Relaxed point defects in HfSn9O20 (C2/m)

Each is one defect in a periodic cell, named by the atoms that it adds and removes. Nearby atoms may have rearranged, and its site needn't be the most stable one. Unless it was free, the lattice is the bulk crystal's, which may come from another functional.

One O vacancy (Hf3O59Sn27, charge +2), loosely relaxed in r2SCAN:
89
Lattice="0.3005 -6.7503 -7.4562 -6.939 3.3751 -7.4553 7.54 3.3751 -7.457" pbc="T T T"
Hf 0.888 -0.005 -22.339
O 1.738 -0.013 -20.428
O -0.664 -1.305 -19.376
Sn 0.748 -0.004 -18.608
O 2.178 -1.296 -17.78
O 2.171 1.283 -17.759
O 0.161 3.354 -17.457
Sn 3.702 -0.003 -17.361
O -0.227 0.001 -16.78
Sn -2.291 0.001 -16.486
O -2.227 -2.05 -16.438
O 4.918 -1.297 -16.354
Sn -0.806 3.363 -15.65
O 0.656 -2.013 -14.963
O 0.643 2.011 -14.923
O 0.59 4.673 -14.897
Hf 0.315 -0.003 -14.802
O 5.8 -3.362 -14.503
O -1.584 -0.009 -14.506
Sn 2.025 -3.379 -14.196
Sn 2.011 3.38 -14.162
O -1.749 -3.352 -13.899
O 5.443 -0.002 -13.787
O -1.771 3.361 -13.837
Sn -3.781 -3.377 -13.513
O 3.443 -2.013 -13.502
O 3.434 2.02 -13.452
O -3.829 -1.32 -13.422
O -3.841 1.316 -13.391
Sn 3.482 -0.003 -13.177
O 1.479 -0.007 -13.111
Sn 4.859 -3.367 -12.694
Sn -2.449 0.002 -12.634
O 1.09 -3.351 -12.368
O 1.077 3.394 -12.341
Sn -0.911 -3.377 -12.015
O -0.922 -1.295 -12.041
O -0.928 1.295 -12.018
O 6.282 -2.068 -11.92
Sn 6.335 -0.003 -11.91
Sn -0.956 3.381 -11.948
O -2.928 -3.353 -11.637
O -2.974 3.362 -11.52
O 4.323 -0.014 -11.391
Sn 0.443 -0.004 -11.176
O 3.852 -3.34 -10.905
O 3.9 3.399 -10.864
O -3.345 -0.058 -10.817
O 1.88 -1.301 -10.479
O 1.898 1.292 -10.496
Sn 1.825 -3.375 -10.438
Sn -5.368 0.008 -10.4
O -5.367 2.063 -10.438
Sn 1.88 3.361 -10.444
O -0.14 3.364 -10.053
O -0.215 -3.353 -10.048
Sn -3.949 3.378 -9.714
Sn 3.279 -0.009 -9.626
O -0.526 -0.024 -9.367
O -2.525 2.07 -8.966
Sn 4.7 3.354 -8.952
O -2.626 -2.089 -8.88
O 4.706 -1.328 -8.917
Sn -2.548 0.013 -8.918
O 4.713 1.302 -8.924
O 2.644 -3.36 -8.554
O 2.679 3.327 -8.552
O -4.564 0.024 -8.511
Sn -1.093 3.385 -8.25
Sn -1.138 -3.381 -8.176
O 2.315 -0.005 -7.85
O -4.929 3.379 -7.906
O 0.297 2.079 -7.471
O 0.273 -4.686 -7.441
O 0.269 -2.066 -7.438
Hf 0.288 0.004 -7.43
O -1.741 -0.013 -7.037
Sn 1.701 -3.374 -6.718
O -4.097 1.303 -5.97
O 3.139 2.079 -5.975
Sn 3.137 0.006 -5.948
O 1.108 0.015 -5.54
Sn -2.679 -0.003 -5.223
O 0.795 -3.415 -4.859
O -1.262 -1.316 -4.47
O -1.257 1.317 -4.503
Sn 0.149 0.004 -3.717
O 1.564 1.321 -2.988
O -0.819 0.023 -1.898

One Hf vacancy (Hf2O60Sn27, charge -4), loosely relaxed in r2SCAN:
89
Lattice="0.3005 -6.7503 -7.4562 -6.939 3.3751 -7.4553 7.54 3.3751 -7.457" pbc="T T T"
O 1.772 0.002 -20.329
O -0.705 -1.319 -19.308
Sn 0.776 0.006 -18.675
O 2.159 -1.32 -17.789
O 2.162 1.333 -17.793
O 0.132 3.381 -17.495
Sn 3.61 0.01 -17.156
O -0.189 0.009 -16.837
O -2.156 -2.041 -16.482
O 4.996 -1.3 -16.427
Sn -2.217 0.01 -16.446
Sn -0.78 3.454 -15.624
O 2.653 -0.003 -15.313
O 0.606 -2.063 -14.921
Hf 0.619 0.016 -14.949
O 0.604 2.029 -14.904
O 0.594 4.656 -14.891
O 5.66 -3.383 -14.47
O -1.421 -0.008 -14.516
Sn 2.019 -3.377 -14.175
Sn 1.98 3.458 -14.175
O -1.793 -3.345 -13.851
O 5.433 -0.001 -13.832
O -1.801 3.347 -13.803
Sn -3.912 -3.37 -13.482
O 3.36 -2.042 -13.361
O -3.785 -1.288 -13.425
Sn 3.425 0.011 -13.401
O -3.84 1.306 -13.441
O 3.392 2.069 -13.423
O 1.389 -0.001 -13.002
Sn 4.865 -3.374 -12.71
Sn -2.396 0.017 -12.704
O 1.033 -3.346 -12.363
O 1.07 3.353 -12.301
Sn -1.002 -3.377 -11.96
O 6.232 -2.056 -11.866
O -0.975 -1.297 -11.943
Sn 6.28 -0.016 -11.948
O -0.968 1.316 -11.938
Sn -0.958 3.393 -11.911
O -3.005 -3.36 -11.534
O 4.241 0.014 -11.501
O -2.987 3.341 -11.49
Sn 0.45 0 -11.184
O 3.888 -3.341 -10.878
O -3.339 -0.015 -10.867
O 3.906 3.359 -10.835
Sn 1.859 -3.394 -10.458
O -5.33 2.055 -10.504
O 1.869 -1.317 -10.431
Sn -5.379 0.015 -10.421
O 1.876 1.296 -10.425
Sn 1.903 3.375 -10.408
O -0.168 -3.355 -10.067
O -0.133 3.344 -10.006
Sn 3.297 -0.018 -9.664
Sn -3.964 3.373 -9.659
O -0.488 0 -9.367
Sn -2.525 -0.011 -8.967
O -2.46 2.041 -9.007
O -2.492 -2.071 -8.945
O 4.741 -1.307 -8.928
O 4.685 1.287 -8.942
Sn 4.814 3.369 -8.888
O 2.702 -3.348 -8.566
O -4.533 -0.001 -8.537
O 2.694 3.345 -8.517
Sn -1.079 -3.458 -8.193
Sn -1.119 3.376 -8.194
O 2.322 0.006 -7.853
O -4.76 3.385 -7.899
O 0.304 -4.657 -7.474
O 0.297 -2.029 -7.467
Hf 0.282 -0.016 -7.42
O 0.295 2.063 -7.449
O -1.752 0.001 -7.056
Sn 1.68 -3.454 -6.745
Sn 3.118 -0.011 -5.922
O -4.093 1.299 -5.944
O 3.057 2.041 -5.887
O 1.09 -0.01 -5.532
Sn -2.708 -0.011 -5.213
O 0.769 -3.381 -4.874
O -1.26 -1.334 -4.579
O -1.259 1.319 -4.577
Sn 0.126 -0.007 -3.694
O 1.606 1.318 -3.06
O -0.87 -0.015 -2.039

One Hf vacancy (Hf2O60Sn27, charge -3, atomic moments summing to 0.8 μB), loosely relaxed in r2SCAN:
89
Lattice="0.3005 -6.7503 -7.4562 -6.939 3.3751 -7.4553 7.54 3.3751 -7.457" pbc="T T T"
O 1.756 0.009 -20.354
O -0.701 -1.319 -19.318
Sn 0.767 0.005 -18.669
O 2.159 -1.318 -17.81
O 2.16 1.329 -17.81
O 0.138 3.386 -17.488
Sn 3.606 0.007 -17.157
O -0.195 0.009 -16.833
O -2.174 -2.046 -16.467
O 5.002 -1.303 -16.423
Sn -2.222 0.009 -16.439
Sn -0.788 3.438 -15.631
O 2.652 -0.002 -15.316
O 0.606 -2.063 -14.921
Hf 0.617 0.013 -14.944
O 0.604 2.043 -14.907
O 0.597 4.682 -14.898
O 5.693 -3.38 -14.471
O -1.424 -0.005 -14.513
Sn 2.019 -3.377 -14.176
Sn 1.988 3.441 -14.175
O -1.795 -3.352 -13.848
O 5.443 -0.005 -13.83
O -1.79 3.356 -13.808
Sn -3.9 -3.372 -13.474
O 3.375 -2.045 -13.37
O -3.79 -1.295 -13.429
Sn 3.428 0.009 -13.404
O -3.833 1.306 -13.438
O 3.401 2.069 -13.424
O 1.393 0.002 -13.003
Sn 4.865 -3.372 -12.701
Sn -2.394 0.013 -12.7
O 1.036 -3.35 -12.362
O 1.066 3.363 -12.312
Sn -0.998 -3.376 -11.955
O 6.237 -2.054 -11.873
O -0.974 -1.301 -11.94
Sn 6.277 -0.011 -11.938
O -0.968 1.315 -11.937
Sn -0.961 3.389 -11.907
O -3.006 -3.364 -11.533
O 4.242 0.017 -11.503
O -2.988 3.344 -11.496
Sn 0.45 0 -11.184
O 3.889 -3.345 -10.873
O -3.34 -0.018 -10.866
O 3.907 3.363 -10.836
Sn 1.863 -3.39 -10.462
O -5.335 2.053 -10.496
O 1.869 -1.316 -10.432
Sn -5.375 0.01 -10.431
O 1.875 1.3 -10.428
Sn 1.899 3.375 -10.414
O -0.164 -3.364 -10.056
O -0.135 3.348 -10.007
Sn 3.295 -0.014 -9.668
Sn -3.964 3.371 -9.668
O -0.492 -0.002 -9.366
Sn -2.527 -0.01 -8.964
O -2.475 2.044 -8.998
O -2.5 -2.07 -8.945
O 4.734 -1.307 -8.931
O 4.69 1.294 -8.939
Sn 4.801 3.371 -8.895
O 2.691 -3.357 -8.561
O -4.543 0.003 -8.538
O 2.697 3.351 -8.52
Sn -1.087 -3.443 -8.194
Sn -1.119 3.375 -8.193
O 2.325 0.004 -7.855
O -4.792 3.381 -7.898
O 0.304 -4.684 -7.47
O 0.297 -2.044 -7.462
Hf 0.284 -0.014 -7.425
O 0.296 2.062 -7.448
O -1.75 0.001 -7.053
Sn 1.689 -3.439 -6.738
Sn 3.124 -0.01 -5.93
O -4.1 1.302 -5.947
O 3.075 2.045 -5.902
O 1.095 -0.01 -5.536
Sn -2.705 -0.009 -5.212
O 0.763 -3.387 -4.881
O -1.258 -1.33 -4.56
O -1.259 1.317 -4.557
Sn 0.134 -0.006 -3.7
O 1.602 1.318 -3.05
O -0.854 -0.014 -2.015

One Sn vacancy (Hf3O60Sn26, charge -4), loosely relaxed in r2SCAN:
89
Lattice="0.3005 -6.7503 -7.4562 -6.939 3.3751 -7.4553 7.54 3.3751 -7.457" pbc="T T T"
O 1.504 -0.006 -20.415
O -0.741 -1.334 -19.294
Sn 0.75 -0.001 -18.634
O 2.128 -1.319 -17.794
O 2.125 1.318 -17.805
O 0.137 3.392 -17.47
Sn 3.623 0.005 -17.173
O -0.227 0.03 -16.829
O -2.195 -2.054 -16.49
Sn -2.258 -0.016 -16.421
O 5.005 -1.321 -16.31
Sn -0.799 3.375 -15.633
O 2.656 0.007 -15.337
O 0.674 -2.041 -14.991
Hf 0.625 0.006 -14.951
O 0.626 2.069 -14.897
O 0.59 4.666 -14.905
Hf -6.464 -3.379 -14.815
O 5.819 -3.408 -14.482
O -1.406 0.02 -14.528
Sn 2.002 -3.372 -14.171
Sn 2.041 3.419 -14.147
O -1.64 -3.358 -13.871
O 5.484 -0.022 -13.821
O -1.774 3.401 -13.82
O 3.431 -2.063 -13.425
O -3.817 -1.247 -13.449
Sn 3.453 -0.007 -13.438
O -3.81 1.369 -13.436
O 3.432 2.008 -13.41
O 1.407 -0.015 -13.02
Sn 4.872 -3.375 -12.688
Sn -2.422 -0.062 -12.715
O 1.035 -3.341 -12.37
O 1.036 3.348 -12.314
Sn -1.087 -3.369 -11.996
O -0.993 1.307 -11.96
O 6.202 -2.042 -11.855
O -0.953 -1.287 -11.942
Sn 6.26 0.008 -11.916
Sn -0.98 3.366 -11.895
O 4.232 -0.008 -11.509
O -3.002 3.37 -11.516
O -2.946 -3.366 -11.389
Sn 0.439 0.012 -11.206
O 3.869 -3.342 -10.879
O -3.338 -0.011 -10.847
O 3.903 3.355 -10.809
Sn 1.832 -3.376 -10.483
Sn -5.366 -0.015 -10.461
O -5.356 2.039 -10.547
O 1.86 -1.299 -10.443
O 1.869 1.313 -10.44
Sn 1.878 3.39 -10.419
O -0.172 -3.364 -10.049
O -0.152 3.341 -10.002
Sn 3.289 -0.004 -9.69
Sn -3.957 3.366 -9.699
O -0.502 -0.01 -9.378
O -2.486 2.054 -9.026
O -2.526 -2.04 -8.851
O 4.713 -1.316 -8.939
Sn -2.544 0.013 -8.942
O 4.715 1.294 -8.946
Sn 4.747 3.374 -8.916
O 2.656 -3.348 -8.585
O -4.571 0.007 -8.555
O 2.704 3.34 -8.515
Sn -1.089 -3.378 -8.207
Sn -1.127 3.377 -8.169
O -4.989 3.365 -8.063
O 2.342 0.007 -7.879
O 0.296 -4.674 -7.473
O 0.329 -2.066 -7.451
Hf 0.299 -0.002 -7.46
O 0.365 2.045 -7.514
O -1.71 0.006 -7.047
Sn 1.74 -3.42 -6.711
Sn 3.126 0.009 -5.951
O 3.119 2.064 -5.952
O -4.13 1.249 -5.945
O 1.087 0.012 -5.561
Sn -2.729 0.064 -5.226
O 0.726 -3.38 -4.887
O -1.302 -1.307 -4.491
O -1.259 1.298 -4.475
Sn 0.127 -0.008 -3.712
O 1.584 1.323 -3.091
O -0.8 -0.017 -1.895

One Sn vacancy (Hf3O60Sn26, charge -3, atomic moments summing to 0.8 μB), loosely relaxed in r2SCAN:
89
Lattice="0.3005 -6.7503 -7.4562 -6.939 3.3751 -7.4553 7.54 3.3751 -7.457" pbc="T T T"
O 1.516 0.001 -20.415
O -0.731 -1.33 -19.304
Sn 0.75 0.002 -18.631
O 2.137 -1.319 -17.804
O 2.134 1.32 -17.81
O 0.139 3.392 -17.472
Sn 3.608 0.003 -17.159
O -0.22 0.026 -16.823
O -2.194 -2.054 -16.479
Sn -2.251 -0.011 -16.43
O 5.003 -1.318 -16.339
Sn -0.799 3.377 -15.636
O 2.647 0.004 -15.328
O 0.65 -2.047 -14.972
Hf 0.616 0.008 -14.938
O 0.622 2.069 -14.896
O 0.594 4.67 -14.905
Hf -6.469 -3.377 -14.823
O 5.821 -3.399 -14.486
O -1.42 0.014 -14.524
Sn 2.003 -3.373 -14.171
Sn 2.036 3.417 -14.152
O -1.674 -3.358 -13.868
O 5.479 -0.018 -13.825
O -1.775 3.394 -13.822
O 3.428 -2.063 -13.424
O -3.809 -1.272 -13.438
Sn 3.449 -0.007 -13.431
O -3.814 1.354 -13.433
O 3.429 2.02 -13.416
O 1.406 -0.016 -13.012
Sn 4.871 -3.375 -12.691
Sn -2.412 -0.038 -12.705
O 1.032 -3.343 -12.368
O 1.05 3.36 -12.319
Sn -1.063 -3.373 -11.983
O -0.982 1.308 -11.956
O 6.206 -2.045 -11.858
O -0.961 -1.297 -11.946
Sn 6.264 0.003 -11.919
Sn -0.973 3.371 -11.906
O 4.234 0 -11.51
O -2.996 3.365 -11.518
O -2.964 -3.357 -11.418
Sn 0.442 0.006 -11.199
O 3.87 -3.346 -10.878
O -3.342 -0.013 -10.852
O 3.902 3.359 -10.819
Sn 1.837 -3.378 -10.476
O -5.354 2.042 -10.538
O 1.862 -1.304 -10.437
Sn -5.37 -0.009 -10.449
O 1.869 1.311 -10.437
Sn 1.879 3.386 -10.417
O -0.173 -3.366 -10.048
O -0.149 3.345 -10.011
Sn 3.29 -0.004 -9.688
Sn -3.954 3.371 -9.702
O -0.504 -0.014 -9.377
O -2.488 2.055 -9.017
O -2.529 -2.045 -8.878
O 4.715 -1.315 -8.94
Sn -2.541 0.011 -8.948
O 4.715 1.297 -8.947
Sn 4.745 3.372 -8.919
O 2.664 -3.359 -8.572
O -4.564 0.014 -8.545
O 2.701 3.345 -8.516
Sn -1.096 -3.38 -8.207
Sn -1.123 3.376 -8.187
O -4.983 3.368 -8.057
O 2.339 0.005 -7.875
O 0.295 -4.674 -7.474
O 0.32 -2.067 -7.453
Hf 0.299 -0.005 -7.457
O 0.345 2.05 -7.503
O -1.719 0.004 -7.048
Sn 1.73 -3.415 -6.715
Sn 3.127 0.008 -5.951
O 3.118 2.064 -5.953
O -4.113 1.269 -5.943
O 1.087 0.011 -5.559
Sn -2.717 0.035 -5.223
O 0.739 -3.389 -4.886
O -1.288 -1.311 -4.493
O -1.268 1.303 -4.48
Sn 0.131 -0.004 -3.71
O 1.585 1.324 -3.086
O -0.802 -0.011 -1.898

One interstitial O atom (Hf3O61Sn27, charge -2), loosely relaxed in r2SCAN:
91
Lattice="0.3005 -6.7503 -7.4562 -6.939 3.3751 -7.4553 7.54 3.3751 -7.457" pbc="T T T"
O 1.709 0.001 -20.527
O -0.676 -1.329 -19.385
Sn 0.776 -0.008 -18.712
O 2.186 -1.321 -17.93
O 2.189 1.304 -17.923
O 0.143 3.35 -17.475
Sn 3.592 -0.012 -17.145
O -0.165 0.001 -16.855
O -2.222 -2.05 -16.452
Sn -2.205 0.012 -16.459
O 5.003 -1.33 -16.4
Sn -0.819 3.426 -15.635
O 2.63 0.009 -15.34
O 0.631 4.719 -14.956
O 0.579 -2.057 -14.942
Hf 0.594 0.022 -14.931
O 0.596 2.082 -14.896
O 5.886 -3.353 -14.534
O -1.43 -0.009 -14.53
Sn 2.003 -3.349 -14.184
Sn 2.026 3.423 -14.188
O -1.765 -3.377 -13.835
O 5.459 0.043 -13.838
O -1.805 3.393 -13.825
O 3.457 -2.049 -13.477
Sn -3.797 -3.394 -13.364
O -3.805 -1.305 -13.426
Sn 3.447 0.007 -13.421
O -3.806 1.336 -13.438
O 3.417 2.058 -13.427
O 1.426 -0.048 -13.024
Sn 4.898 -3.363 -12.743
Sn -2.388 0.03 -12.701
O 1.06 -3.303 -12.369
O 1.072 3.374 -12.364
O -0.987 -1.323 -11.959
O -0.887 1.266 -12.001
Sn -0.942 3.338 -11.959
Sn -0.949 -3.371 -11.95
O 6.284 -2.052 -11.944
Sn 6.283 0.014 -11.93
O -2.968 -3.382 -11.495
O 4.247 -0.016 -11.513
O -2.889 3.142 -11.482
Sn 0.477 -0.084 -11.2
O 3.932 -3.314 -10.896
O -3.34 -0.013 -10.869
O 3.889 3.343 -10.849
Sn 1.892 -3.631 -10.462
Sn 1.876 3.346 -10.471
O 1.862 -1.403 -10.419
Sn -5.371 -0.001 -10.448
O 1.866 1.265 -10.438
O -5.366 2.047 -10.425
O -0.149 -3.412 -10.053
O -0.14 3.354 -10.041
Sn 3.27 -0.087 -9.675
Sn -4.005 3.445 -9.721
O 1.327 -5.656 -9.384
O -0.521 -0.013 -9.405
O -2.519 -2.068 -8.964
Sn -2.535 0.014 -8.966
O -2.522 2.065 -8.976
O 4.753 -1.325 -8.95
O 4.638 1.264 -8.935
Sn 4.651 3.325 -8.908
O 2.708 -3.391 -8.562
O 2.631 3.408 -8.561
O -4.553 -0.036 -8.545
Sn -1.112 -3.394 -8.211
Sn -1.129 3.358 -8.22
O 2.342 -0.016 -7.835
O -4.738 3.145 -7.777
O 0.313 -2.08 -7.549
Hf 0.319 -0.02 -7.502
O 0.302 2.059 -7.456
O 0.223 -4.648 -7.282
O -1.733 -0.013 -7.058
Sn 1.722 -3.344 -6.725
O 3.215 2.106 -6.157
O -4.086 1.276 -5.883
Sn 3.059 0.073 -5.816
O 1.008 -0.208 -5.617
Sn -2.659 -0.038 -5.209
O 0.771 -3.353 -4.886
O -1.244 -1.314 -4.484
O -1.236 1.318 -4.493
O 2.069 1.266 -3.932
Sn 0.209 0.067 -3.69
O -0.977 -0.215 -1.984
Hf 0.145 0.104 -0.266

One interstitial O atom (Hf3O61Sn27, charge -1, atomic moments summing to 0.9 μB), loosely relaxed in r2SCAN:
91
Lattice="0.3005 -6.7503 -7.4562 -6.939 3.3751 -7.4553 7.54 3.3751 -7.457" pbc="T T T"
O 1.697 -0.014 -20.527
O -0.679 -1.33 -19.379
Sn 0.773 -0.01 -18.703
O 2.186 -1.323 -17.925
O 2.19 1.302 -17.926
O 0.151 3.366 -17.492
Sn 3.592 -0.013 -17.146
O -0.17 -0.002 -16.854
Sn -2.205 0.012 -16.455
O -2.224 -2.055 -16.445
O 5.008 -1.333 -16.404
Sn -0.802 3.406 -15.656
O 2.634 -0.004 -15.34
O 0.631 4.701 -14.953
O 0.589 -2.066 -14.941
Hf 0.599 0.007 -14.932
O 0.606 2.07 -14.913
O 5.878 -3.39 -14.526
O -1.428 -0.017 -14.529
Sn 2.001 -3.368 -14.175
Sn 2.026 3.397 -14.184
O -1.771 -3.384 -13.836
O 5.463 0.014 -13.844
O -1.775 3.377 -13.84
O 3.458 -2.07 -13.478
O -3.797 1.3 -13.451
Sn -3.801 -3.407 -13.362
O -3.809 -1.327 -13.429
Sn 3.446 -0.009 -13.427
O 3.423 2.046 -13.433
O 1.422 -0.039 -13.022
Sn 4.889 -3.377 -12.73
Sn -2.385 -0.002 -12.703
O 1.053 -3.276 -12.365
O 1.063 3.367 -12.362
Sn -0.951 -3.372 -11.95
O 6.286 -2.061 -11.951
O -0.982 -1.319 -11.951
O -0.926 1.281 -11.987
Sn 6.287 -0.001 -11.944
Sn -0.955 3.349 -11.944
O -2.968 -3.389 -11.496
O 4.255 -0.013 -11.523
O -2.944 3.238 -11.516
Sn 0.463 -0.043 -11.203
O 3.926 -3.297 -10.887
O -3.342 -0.004 -10.874
O 3.892 3.341 -10.848
Sn -5.365 -0.002 -10.454
Sn 1.873 3.353 -10.466
Sn 1.882 -3.462 -10.445
O 1.864 -1.354 -10.428
O 1.87 1.28 -10.447
O -5.368 2.07 -10.427
O -0.155 -3.384 -10.048
O -0.145 3.353 -10.036
Sn 3.288 -0.052 -9.694
Sn -3.968 3.408 -9.696
O 1.393 -5.589 -9.433
O -0.511 -0.015 -9.393
O -2.523 -2.071 -8.961
O 4.75 -1.317 -8.955
Sn -2.533 0.002 -8.971
O -2.506 2.058 -8.988
O 4.659 1.274 -8.927
Sn 4.66 3.335 -8.916
O 2.71 -3.351 -8.554
O -4.554 -0.02 -8.55
O 2.642 3.372 -8.547
Sn -1.113 -3.394 -8.211
Sn -1.119 3.358 -8.212
O 2.337 -0.023 -7.871
O -4.76 3.153 -7.783
O 0.308 -2.086 -7.513
Hf 0.305 -0.023 -7.481
O 0.25 -4.682 -7.354
O 0.298 2.049 -7.446
O -1.735 -0.013 -7.058
Sn 1.719 -3.377 -6.73
O 3.148 2.059 -6.019
Sn 3.125 -0.009 -5.939
O -4.097 1.271 -5.891
O 1.078 -0.146 -5.598
Sn -2.673 -0.039 -5.214
O 0.775 -3.361 -4.895
O -1.243 -1.322 -4.509
O -1.237 1.31 -4.497
O 1.96 1.361 -3.789
Sn 0.176 0.029 -3.718
O -0.948 -0.187 -1.98
Hf 0.129 0.046 -0.23

One interstitial Hf atom (Hf4O60Sn27, charge +4), loosely relaxed in r2SCAN:
91
Lattice="0.3005 -6.7503 -7.4562 -6.939 3.3751 -7.4553 7.54 3.3751 -7.457" pbc="T T T"
O 1.77 -0.09 -20.504
O -0.693 -1.18 -19.325
Sn 0.846 0.095 -18.725
O 2.47 1.408 -18.085
O 2.125 -1.276 -17.822
O 0.106 3.269 -17.507
Sn 3.585 -0.127 -17.062
O -0.098 0.178 -16.916
O -2.129 -2.073 -16.564
Sn -2.142 -0.046 -16.587
O 5.056 -1.284 -16.361
Sn -0.802 3.536 -15.73
O 2.685 0.147 -15.296
O 0.649 -2.071 -14.973
Hf 0.709 -0.086 -15.02
O 0.635 4.696 -14.952
O -1.355 -0.246 -14.671
O 0.275 2.014 -14.695
O 5.807 -3.41 -14.525
Sn 2.037 -3.356 -14.19
Sn 1.912 3.33 -14.085
O 5.429 0.15 -13.885
O -1.751 -3.352 -13.831
Hf -1.817 1.383 -13.755
O -1.807 3.458 -13.803
Sn -3.775 -3.513 -13.592
O 3.454 -2.002 -13.508
O -3.776 1.425 -13.504
O -3.827 -1.4 -13.361
Sn 3.408 0.016 -13.323
O 3.321 2.05 -13.295
O 1.341 -0.041 -13.024
Sn 4.875 -3.255 -12.722
O 1.143 -3.313 -12.348
O 1.013 3.522 -12.287
O 6.384 -1.998 -12.085
Sn -0.823 -3.486 -12.001
Sn 6.31 0.038 -12.021
O -0.927 1.438 -12.004
O -1.004 -1.384 -11.875
Sn -0.982 3.574 -11.775
O -2.965 -3.386 -11.555
Sn -2.972 -1.349 -11.563
O 4.289 -0.1 -11.463
O -3.004 3.375 -11.526
Sn 0.387 0.03 -11.188
O 3.901 -3.204 -10.911
O 3.878 3.479 -10.846
O -3.412 0.33 -10.708
O 1.869 1.306 -10.473
Sn 1.883 -3.337 -10.399
O 1.798 -1.282 -10.352
O -5.423 2.137 -10.368
Sn 1.873 3.358 -10.421
Sn -5.462 0.131 -10.349
O -0.145 -3.438 -10.045
O -0.135 3.343 -9.967
Sn 3.263 -0.016 -9.663
Sn -3.96 3.435 -9.713
O -0.617 0.093 -9.38
O -2.529 -1.974 -9.265
O 4.683 1.332 -9.008
Sn 4.704 3.398 -8.964
Sn -2.64 0.103 -8.766
O -2.624 2.126 -8.802
O 4.699 -1.348 -8.62
O 2.772 -3.437 -8.532
O -4.682 -0.116 -8.453
O 2.692 3.398 -8.543
Sn -1.072 -3.317 -8.22
Sn -1.101 3.374 -8.18
O -4.932 3.472 -7.936
O 2.329 0.107 -7.844
Hf 0.283 -6.681 -7.462
O 0.372 -2.046 -7.524
Hf 0.299 0.013 -7.529
O 0.301 -4.643 -7.402
O 0.286 2.075 -7.4
O -1.735 -0.104 -6.989
Sn 1.777 -3.359 -6.712
O -4.087 1.238 -6.043
Sn 2.991 0.167 -5.887
O 3.15 2.153 -5.935
O 1.016 0.007 -5.552
Sn -2.716 -0.063 -5.191
O 0.825 -3.278 -4.871
O -1.302 1.279 -4.497
O -1.301 -1.316 -4.391
Sn 0.125 0.034 -3.714
O 1.602 1.358 -3.067
O -0.818 0.03 -1.904

One interstitial Sn atom (Hf3O60Sn28, charge +4), loosely relaxed in r2SCAN:
91
Lattice="0.3005 -6.7503 -7.4562 -6.939 3.3751 -7.4553 7.54 3.3751 -7.457" pbc="T T T"
O 1.762 -0.035 -20.425
Sn 0.78 -0.099 -18.613
O 2.249 -1.375 -17.956
O 2.156 1.199 -17.792
O 0.137 3.396 -17.437
Sn 3.62 -0.082 -17.084
O -0.192 -0.135 -16.827
Sn -2.164 0.082 -16.5
O 5.092 -1.352 -16.409
O -2.509 -2.029 -16.25
Sn -0.809 3.349 -15.649
Sn -4.654 -1.422 -15.261
O 2.613 -0.113 -15.319
O 0.627 2.029 -14.978
Hf 0.574 -0.011 -14.873
O 0.628 4.601 -14.851
O 0.513 -2.054 -14.842
Hf 0.409 6.558 -14.703
O 5.698 -3.375 -14.502
O -1.503 0.06 -14.541
Sn 2.002 -3.315 -14.217
Sn 2.029 3.264 -14.129
O -1.787 -3.509 -13.802
O 5.537 -0.111 -13.788
O -1.723 3.337 -13.847
O -3.764 -1.464 -13.483
Sn 3.477 -0.035 -13.464
O 3.533 2 -13.514
Sn -3.77 -3.57 -13.265
O 3.385 -2.067 -13.336
O -3.877 1.406 -13.326
O 1.442 0.075 -13.019
Sn 4.827 -3.402 -12.679
Sn -2.466 -0.021 -12.715
O 1.043 -3.477 -12.386
O 1.073 3.243 -12.324
O -6.223 -0.314 -12.238
O -0.883 5.413 -12.108
O -0.97 -1.309 -12.03
O -1.047 1.305 -11.961
Sn -0.959 -3.361 -11.907
O 6.251 -2.164 -11.855
Sn -0.94 3.352 -11.932
Sn 6.188 -0.149 -11.814
O -2.974 3.506 -11.562
O 4.214 0.08 -11.522
O -2.95 -3.381 -11.435
Sn 0.421 0.035 -11.275
O 3.904 -3.453 -10.889
O -3.407 -0.063 -10.863
O 3.934 3.219 -10.897
O -5.381 1.996 -10.694
Sn 1.897 -3.247 -10.579
O 1.867 -1.24 -10.506
Sn 1.862 3.346 -10.434
Sn -5.402 -0.171 -10.317
O 1.748 1.31 -10.296
O 1.88 -5.406 -10.152
O -0.095 -3.365 -10.015
O -0.216 3.484 -10.011
Sn -3.914 3.189 -9.824
Sn 3.278 0.049 -9.705
O -0.576 -0.041 -9.482
O 4.747 -1.275 -9.067
Sn -2.559 -0.069 -8.953
O -2.505 2.033 -8.996
Sn 4.685 3.356 -8.99
O -2.527 -2.113 -8.871
O 4.692 1.303 -8.891
O 2.713 -3.111 -8.645
O 2.677 3.429 -8.555
O -4.559 0.058 -8.501
Sn -1.049 -3.405 -8.168
Sn -1.181 3.424 -8.177
O 2.347 -0.011 -7.871
O -4.944 3.302 -7.868
Hf 0.307 0.164 -7.73
O 0.322 -4.826 -7.513
O 0.307 2.128 -7.532
O 0.258 -1.97 -7.44
O -1.667 0.062 -7.076
Sn 3.248 0.117 -6.056
O 3.091 2.104 -5.997
O -4.102 1.191 -5.921
Sn 1.074 -1.999 -5.643
O 1.124 0.025 -5.548
Sn -2.609 -0.088 -5.265
O -0.974 -1.411 -4.625
O -1.3 1.28 -4.4
Sn 0.107 0.132 -3.561
O -0.8 -0.146 -1.811
